Relaxed point defects in Y8Ca7GeMn8Nb8O48 (P1)

Each is one defect in a periodic cell, named by the atoms that it adds and removes. Nearby atoms may have rearranged, and its site needn't be the most stable one. Unless it was free, the lattice is the bulk crystal's, which may come from another functional.

One Nb vacancy (Ca7GeMn8Nb7O48Y8, net moment 1 μB), relaxed in r2SCAN:
79
Lattice="10.8466 0.0337 -0.0025 -5.3098 5.7075 -7.8113 16.1919 5.792 7.8219" pbc="T T T"
Y 0.086 4.675 -6.16
O 0.709 6.866 -6.015
O 6.13 6.901 -6.002
Y 5.395 4.712 -5.876
O 3.827 5.841 -4.538
O -0.931 3.664 -4.437
O 8.923 6.552 -4.405
Nb 8.131 4.375 -4.004
Mn 11.018 7.203 -3.995
Nb 2.785 4.279 -3.931
Mn 5.414 7.158 -3.919
O 7.344 2.701 -3.576
O 6.484 5.365 -3.613
O 1.261 5.403 -3.477
O 12.777 8.272 -3.43
O 7.146 8.246 -3.326
O -0.569 1.723 -2.116
O 4.849 1.699 -2.058
O 3.373 4.554 -2.1
O 8.713 4.707 -2.129
Ca 10.811 9.802 -2.077
Ca 16.624 9.816 -2.116
Ca 5.61 3.98 -1.978
Ca 10.905 4.024 -1.963
Y 13.443 6.774 -1.855
O 4.729 7.411 -1.876
O 10.302 7.438 -1.879
Y 8.126 6.826 -1.813
O 1.668 2.514 -0.733
O 7.181 2.357 -0.631
O 6.511 5.606 -0.526
O 11.929 5.572 -0.373
O 12.532 8.223 -0.402
O 17.896 8.25 -0.382
O 17.415 11.174 -0.395
Mn 13.591 10.07 -0.107
Nb 5.456 1.542 -0.048
Nb 11.011 1.519 0.014
Mn 13.633 4.12 -0.014
Mn 8.147 4.235 -0.022
Nb 10.852 7.246 -0.004
Nb 16.248 7.227 -0.047
Mn 19.035 10.139 -0.021
O 3.991 0.309 0.155
O 9.419 0.362 0.337
O 9.256 6.147 0.31
O 10.014 3.225 0.393
O 4.703 3.257 0.351
O 9.871 8.959 0.448
O 14.716 6.048 0.451
O 15.275 8.87 0.485
Ca 8.256 1.764 1.781
O 11.331 7.012 1.948
Ca 19.022 7.544 1.896
Ca 13.619 7.599 1.909
O 12.909 9.92 1.935
O 18.43 9.887 1.889
O 12.972 3.664 1.966
O 7.369 4.007 1.965
O 16.787 7.02 1.957
Y 10.936 4.707 2.053
Y 16.059 4.829 2.103
Ge 13.645 2.566 3.178
O 9.781 3.255 3.307
O 19.959 5.948 3.311
O 20.626 8.94 3.438
O 15.233 3.307 3.518
O 14.748 6.346 3.504
Nb 18.962 4.268 3.829
Mn 16.246 7.346 3.864
Mn 21.6 7.259 3.866
O 17.378 5.399 4.22
O 11.746 5.722 4.207
O 17.965 8.336 4.208
Y 24.359 6.682 5.532
O 19.578 4.603 5.665
Y 18.856 6.775 5.765
O 13.948 4.543 6.049
O 17.311 5.649 7.15
